Relaxed structures from a DFT study of Ga on Ge's site in GeSi3 (P-4m2)

They can include metastable forms and reference structures, such as a clean host or a free molecule. Learned potentials proposed many of the starting structures, and made any amorphous part.

A periodic cell (GaGe11Si36, charge -1), relaxed in r2SCAN:
48
Lattice="-3.8855 -7.7711 -5.4926 3.8855 -7.7711 5.4926 -7.7711 3.8855 5.4926" pbc="T T T"
Ga -3.883 -7.771 -5.489
Si -1.957 -9.731 -2.745
Si -5.816 -5.814 -2.747
Si -1.955 -5.806 -2.742
Si -1.936 -11.67 -1.41
Si -5.825 -7.771 -1.421
Si -1.936 -7.769 -1.428
Si -5.828 -3.882 -1.397
Si -1.923 -3.874 -1.403
Ge -0.009 -11.669 0.016
Ge -7.765 -7.769 -0.002
Ge -3.876 -7.767 -0.013
Ge -0.005 -7.774 -0.005
Ge -7.778 -3.878 -0.009
Ge -3.873 -3.879 -0.002
Ge 0.008 -3.877 0.019
Si 0.004 -13.611 1.399
Si -3.884 -9.706 1.389
Si -0.002 -9.72 1.384
Si -7.781 -5.822 1.397
Si -3.886 -5.828 1.395
Si -0.001 -5.831 1.386
Si -7.781 -1.943 1.404
Si -3.878 -1.937 1.398
Si 0.002 -1.933 1.397
Si -5.817 -9.722 2.741
Si -1.942 -9.715 2.742
Si 1.929 -9.707 2.741
Si -5.833 -5.832 2.743
Si -1.943 -5.831 2.744
Si 1.928 -5.844 2.742
Si -1.93 -1.958 2.748
Si -5.827 -1.936 2.742
Si -5.838 -11.655 4.083
Si -5.842 -7.778 4.083
Si -1.952 -7.775 4.087
Si 1.963 -7.779 4.079
Si -5.827 -3.885 4.08
Si -1.953 -3.891 4.092
Si -5.828 0.008 4.081
Ge -3.897 -7.771 5.493
Ge 0.01 -7.779 5.465
Ge -3.891 -3.89 5.505
Ge 0.002 -3.889 5.493
Si -3.887 -5.835 6.901
Si 0.01 -5.845 6.882
Si -3.888 -1.939 6.898
Si -1.924 -5.816 8.232

A periodic cell (GaGe23Si72, charge -1), relaxed in r2SCAN:
96
Lattice="7.7711 0 -10.9852 3.8855 11.6566 -5.4926 7.7711 3.8855 10.9852" pbc="T T T"
Si 9.729 9.704 -13.736
Si 9.709 7.771 -12.388
Si 9.713 11.656 -12.4
Si 13.592 11.655 -12.401
Ga 7.77 0.001 -10.986
Ge 7.77 3.882 -10.963
Ge 7.775 7.772 -10.983
Ge 11.658 7.767 -10.988
Ge 11.652 11.655 -10.989
Si 7.77 1.925 -9.591
Si 7.768 5.834 -9.584
Si 11.653 5.825 -9.58
Si 7.768 9.712 -9.589
Si 11.656 9.711 -9.584
Si 15.546 13.591 -9.587
Si 5.842 1.954 -8.24
Si 9.699 1.953 -8.242
Si 5.831 5.834 -8.232
Si 9.71 5.828 -8.235
Si 5.839 9.728 -8.237
Si 9.711 9.722 -8.243
Si 13.6 9.715 -8.24
Si 5.823 3.888 -6.894
Si 9.723 3.883 -6.891
Si 5.819 7.781 -6.895
Si 9.709 7.777 -6.903
Si 13.599 7.771 -6.896
Si 5.811 11.655 -6.886
Si 9.719 11.658 -6.888
Si 13.61 11.659 -6.895
Ge 3.893 0.002 -5.492
Ge 3.889 3.888 -5.49
Ge 7.772 3.887 -5.495
Ge 11.66 3.891 -5.483
Ge 3.885 7.775 -5.473
Ge 7.767 7.773 -5.494
Ge 11.65 7.774 -5.499
Ge 7.766 11.655 -5.506
Ge 11.666 11.656 -5.494
Ge 15.552 11.656 -5.489
Si 3.882 1.947 -4.094
Si 7.77 1.941 -4.091
Si 3.882 5.824 -4.09
Si 7.766 5.829 -4.089
Si 11.662 5.839 -4.088
Si 3.886 9.731 -4.101
Si 7.764 9.717 -4.09
Si 11.657 9.712 -4.089
Si 15.543 9.71 -4.086
Si 11.657 13.599 -4.089
Si 15.55 13.603 -4.089
Si 9.715 1.945 -2.75
Si 5.813 9.703 -2.75
Si 1.953 1.927 -2.741
Si 5.826 1.94 -2.749
Si 1.944 5.824 -2.739
Si 5.824 5.83 -2.742
Si 9.713 5.827 -2.749
Si 13.592 5.818 -2.741
Si 9.709 9.713 -2.747
Si 13.599 9.71 -2.741
Si 13.604 13.6 -2.748
Si 1.931 3.877 -1.403
Si 5.82 3.883 -1.404
Si 9.71 3.885 -1.399
Si 13.614 3.887 -1.394
Si 5.838 7.773 -1.398
Si 9.717 7.768 -1.402
Si 13.608 7.765 -1.4
Si 9.711 11.657 -1.404
Si 13.601 11.657 -1.402
Ge 3.877 3.882 -0.001
Ge 7.764 3.885 -0.003
Ge 11.66 3.885 -0.013
Ge 7.776 7.766 0.008
Ge 11.661 7.769 0.002
Ge 7.759 11.655 -0.009
Ge 11.656 11.658 0.001
Si 3.877 1.936 1.402
Si 7.776 5.823 1.409
Si 11.665 5.822 1.404
Si 7.774 9.715 1.403
Si 11.661 9.713 1.406
Si 11.658 13.597 1.411
Si 5.823 1.944 2.743
Si 5.828 5.825 2.748
Si 9.721 5.827 2.748
Si 9.716 9.719 2.75
Si 9.705 13.614 2.748
Si 5.831 3.884 4.095
Si 9.718 3.884 4.093
Si 9.717 7.772 4.09
Si 9.724 11.665 4.089
Ge 7.775 3.884 5.499
Ge 7.772 7.766 5.495
Si 7.772 5.827 6.905

A periodic cell (GaGe11Si36, charge -1), relaxed in HSE06:
48
Lattice="-3.8855 -7.7711 -5.4926 3.8855 -7.7711 5.4926 -7.7711 3.8855 5.4926" pbc="T T T"
Ga -3.883 -7.771 -5.489
Si -1.957 -9.731 -2.745
Si -5.816 -5.814 -2.747
Si -1.955 -5.806 -2.742
Si -1.936 -11.67 -1.41
Si -5.825 -7.771 -1.421
Si -1.936 -7.769 -1.428
Si -5.828 -3.882 -1.397
Si -1.923 -3.874 -1.403
Ge -0.009 -11.669 0.016
Ge -7.765 -7.769 -0.002
Ge -3.876 -7.767 -0.013
Ge -0.005 -7.774 -0.005
Ge -7.778 -3.878 -0.009
Ge -3.873 -3.879 -0.002
Ge 0.008 -3.877 0.019
Si 0.004 -13.611 1.399
Si -3.884 -9.706 1.389
Si -0.002 -9.72 1.384
Si -7.781 -5.822 1.397
Si -3.886 -5.828 1.395
Si -0.001 -5.831 1.386
Si -7.781 -1.943 1.404
Si -3.878 -1.937 1.398
Si 0.002 -1.933 1.397
Si -5.817 -9.722 2.741
Si -1.942 -9.715 2.742
Si 1.929 -9.707 2.741
Si -5.833 -5.832 2.743
Si -1.943 -5.831 2.744
Si 1.928 -5.844 2.742
Si -1.93 -1.958 2.748
Si -5.827 -1.936 2.742
Si -5.838 -11.655 4.083
Si -5.842 -7.778 4.083
Si -1.952 -7.775 4.087
Si 1.963 -7.779 4.079
Si -5.827 -3.885 4.08
Si -1.953 -3.891 4.092
Si -5.828 0.008 4.081
Ge -3.897 -7.771 5.493
Ge 0.01 -7.779 5.465
Ge -3.891 -3.89 5.505
Ge 0.002 -3.889 5.493
Si -3.887 -5.835 6.901
Si 0.01 -5.845 6.882
Si -3.888 -1.939 6.898
Si -1.924 -5.816 8.232

A periodic cell (GaGe11Si36, net moment 1 μB), relaxed in HSE06:
48
Lattice="-3.8855 -7.7711 -5.4926 3.8855 -7.7711 5.4926 -7.7711 3.8855 5.4926" pbc="T T T"
Si -1.943 -9.722 -2.745
Si -5.824 -5.82 -2.747
Si -1.945 -11.672 -1.405
Si -5.828 -7.771 -1.402
Si -1.94 -7.769 -1.407
Si -5.822 -3.879 -1.393
Si -1.938 -3.871 -1.399
Ge -0.006 -11.68 -0.009
Ge -3.881 -7.767 -0.01
Ge -7.767 -3.881 -0.016
Ge -3.879 -3.88 -0.002
Si 0.004 -13.61 1.428
Si -3.886 -9.712 1.389
Si -0.002 -9.726 1.394
Si -7.775 -5.824 1.397
Si -3.889 -5.829 1.4
Si -0.002 -5.821 1.396
Si -7.773 -1.941 1.399
Si -3.883 -1.935 1.401
Si 0.002 -1.934 1.426
Si -5.817 -9.724 2.734
Si -1.945 -9.716 2.735
Si -5.834 -5.828 2.741
Si -1.946 -5.829 2.739
Si 1.933 -5.84 2.733
Si -1.939 -1.95 2.747
Si -9.711 -1.929 2.747
Si -5.828 -1.937 2.739
Si -5.827 -11.656 4.091
Si -5.835 -7.78 4.085
Si -1.95 -7.775 4.089
Si 1.947 -7.776 4.087
Si -5.826 -3.884 4.088
Si -1.948 -3.893 4.095
Si -5.825 0.008 4.089
Ge -3.892 -7.771 5.482
Ge 0.001 -7.775 5.464
Ge -7.771 -3.885 5.481
Ge -3.886 -3.89 5.492
Ge 0 -3.891 5.486
Ge -7.768 0.021 5.487
Ge -3.883 -0.001 5.491
Si -3.883 -5.834 6.897
Si 0.005 -5.841 6.887
Si -3.885 -1.947 6.896
Si -5.836 -5.823 8.222
Si -1.928 -5.819 8.227
Ga -3.883 -3.887 10.959

A periodic cell (GaGe11Si36, charge -1), relaxed in DD-RSH-CAM:
48
Lattice="-3.8855 -7.7711 -5.4926 3.8855 -7.7711 5.4926 -7.7711 3.8855 5.4926" pbc="T T T"
Ga -3.883 -7.771 -5.489
Si -1.957 -9.731 -2.745
Si -5.816 -5.814 -2.747
Si -1.955 -5.806 -2.742
Si -1.936 -11.67 -1.41
Si -5.825 -7.771 -1.421
Si -1.936 -7.769 -1.428
Si -5.828 -3.882 -1.397
Si -1.923 -3.874 -1.403
Ge -0.009 -11.669 0.016
Ge -7.765 -7.769 -0.002
Ge -3.876 -7.767 -0.013
Ge -0.005 -7.774 -0.005
Ge -7.778 -3.878 -0.009
Ge -3.873 -3.879 -0.002
Ge 0.008 -3.877 0.019
Si 0.004 -13.611 1.399
Si -3.884 -9.706 1.389
Si -0.002 -9.72 1.384
Si -7.781 -5.822 1.397
Si -3.886 -5.828 1.395
Si -0.001 -5.831 1.386
Si -7.781 -1.943 1.404
Si -3.878 -1.937 1.398
Si 0.002 -1.933 1.397
Si -5.817 -9.722 2.741
Si -1.942 -9.715 2.742
Si 1.929 -9.707 2.741
Si -5.833 -5.832 2.743
Si -1.943 -5.831 2.744
Si 1.928 -5.844 2.742
Si -1.93 -1.958 2.748
Si -5.827 -1.936 2.742
Si -5.838 -11.655 4.083
Si -5.842 -7.778 4.083
Si -1.952 -7.775 4.087
Si 1.963 -7.779 4.079
Si -5.827 -3.885 4.08
Si -1.953 -3.891 4.092
Si -5.828 0.008 4.081
Ge -3.897 -7.771 5.493
Ge 0.01 -7.779 5.465
Ge -3.891 -3.89 5.505
Ge 0.002 -3.889 5.493
Si -3.887 -5.835 6.901
Si 0.01 -5.845 6.882
Si -3.888 -1.939 6.898
Si -1.924 -5.816 8.232

A periodic cell (GaGe11Si36, net moment 1 μB), relaxed in DD-RSH-CAM:
48
Lattice="-3.8855 -7.7711 -5.4926 3.8855 -7.7711 5.4926 -7.7711 3.8855 5.4926" pbc="T T T"
Si -1.943 -9.724 -2.744
Si -5.824 -5.818 -2.745
Si -1.94 -5.812 -2.743
Si -1.944 -11.673 -1.41
Si -5.828 -7.771 -1.408
Si -1.939 -7.769 -1.414
Si -5.822 -3.878 -1.396
Si -1.936 -3.869 -1.403
Ge -0.006 -11.679 -0.008
Ge -3.88 -7.766 -0.012
Ge -7.766 -3.881 -0.015
Ge -3.877 -3.88 -0.001
Si 0.004 -13.605 1.436
Si -3.885 -9.711 1.393
Si -0.003 -9.726 1.397
Si -7.776 -5.824 1.403
Si -3.89 -5.829 1.405
Si -0.004 -5.823 1.4
Si -7.774 -1.941 1.405
Si -3.883 -1.934 1.407
Si 0.001 -1.939 1.434
Si -5.816 -9.723 2.733
Si -1.945 -9.716 2.734
Si -5.834 -5.828 2.741
Si -1.946 -5.829 2.739
Si 1.931 -5.84 2.732
Si -1.94 -1.952 2.749
Si -5.828 -1.937 2.739
Si -5.823 -11.655 4.082
Si -5.836 -7.779 4.079
Si -1.952 -7.775 4.084
Si 1.943 -7.777 4.078
Si -5.825 -3.884 4.082
Si -1.949 -3.894 4.092
Si -5.825 0.008 4.083
Ge -3.893 -7.771 5.482
Ge 0 -7.776 5.463
Ge -7.771 -3.885 5.48
Ge -3.887 -3.891 5.494
Ge 0 -3.892 5.486
Ge -7.767 0.019 5.488
Ge -3.883 -0.001 5.491
Si -3.884 -5.835 6.903
Si 0.007 -5.843 6.891
Si -3.886 -1.946 6.902
Si -5.838 -5.824 8.221
Si -1.926 -5.82 8.226
Ga -3.883 -3.887 10.961
